Relaxed crystal structures

Mg2SeS (P-4m2), relaxed in r2SCAN+rVV10:
{"group": "P-4m2", "cell": {"a": 4.094, "c": 5.779}, "sites": [["Mg", "2g", 0, 0.5, 0.2628], ["Se", "1a", 0, 0, 0], ["S", "1c", 0.5, 0.5, 0.5]]}

Mg2SeS (R-3m), relaxed in r2SCAN+rVV10:
{"group": "R-3m", "cell": {"a": 3.764, "c": 18.447}, "sites": [["Mg", "6c", 0, 0, 0.2531], ["S", "3a", 0, 0, 0], ["Se", "3b", 0, 0, 0.5]]}

Mg2SeS (R-3m), relaxed in r2SCANh:
{"group": "R-3m", "cell": {"a": 3.769, "c": 18.472}, "sites": [["Mg", "6c", 0, 0, 0.2532], ["S", "3a", 0, 0, 0], ["Se", "3b", 0, 0, 0.5]]}

Y2CS (R-3m), relaxed in r2SCAN+rVV10:
{"group": "R-3m", "cell": {"a": 3.71, "c": 19.006}, "sites": [["Y", "6c", 0, 0, 0.2628], ["C", "3a", 0, 0, 0], ["S", "3b", 0, 0, 0.5]]}

BaSe2S (P-421m), relaxed in r2SCAN+rVV10:
{"group": "P-42_1m", "cell": {"a": 7.139, "c": 4.301}, "sites": [["Ba", "2a", 0, 0, 0], ["Se", "4e", 0.1872, 0.6872, 0.4787], ["S", "2c", 0, 0.5, 0.1984]]}

BaSe2S (P21), relaxed in r2SCAN+rVV10:
{"group": "P2_1", "cell": {"a": 7.193, "b": 7.171, "c": 4.156, "beta": 89.82}, "sites": [["Ba", "2a", 0.7362, 0, 0.0007], ["Se", "2a", 0.7452, 0.488, 0.1755], ["Se", "2a", 0.9375, 0.6861, 0.4905], ["S", "2a", 0.56, 0.3091, 0.4794]]}

HfH2S (R3m), relaxed in r2SCAN+rVV10:
{"group": "R3m", "cell": {"a": 3.407, "c": 12.952}, "sites": [["Hf", "3a", 0, 0, 0], ["H", "3a", 0, 0, 0.3085], ["H", "3a", 0, 0, 0.6063], ["S", "3a", 0, 0, 0.796]]}

HfH2S (P-3m1), relaxed in r2SCAN+rVV10:
{"group": "P-3m1", "cell": {"a": 3.427, "c": 9.396}, "sites": [["Hf", "2d", "1/3", "2/3", 0.1655], ["H", "2d", "1/3", "2/3", 0.9473], ["H", "2c", 0, 0, 0.1297], ["S", "2d", "1/3", "2/3", 0.6665]]}

Zn2TeS (Cm), relaxed in r2SCAN+rVV10:
{"group": "Cm", "cell": {"a": 13.402, "b": 4.059, "c": 7.002, "beta": 100.43}, "sites": [["Zn", "2a", 0, 0, 0], ["Zn", "2a", 0.2274, 0, 0.7477], ["Zn", "2a", 0.4713, 0, 0.4428], ["Zn", "2a", 0.7436, 0, 0.2024], ["Te", "2a", 0.4253, 0, 0.7912], ["Te", "2a", 0.6689, 0, 0.525], ["S", "2a", 0.1782, 0, 0.0484], ["S", "2a", 0.9208, 0, 0.2747]]}
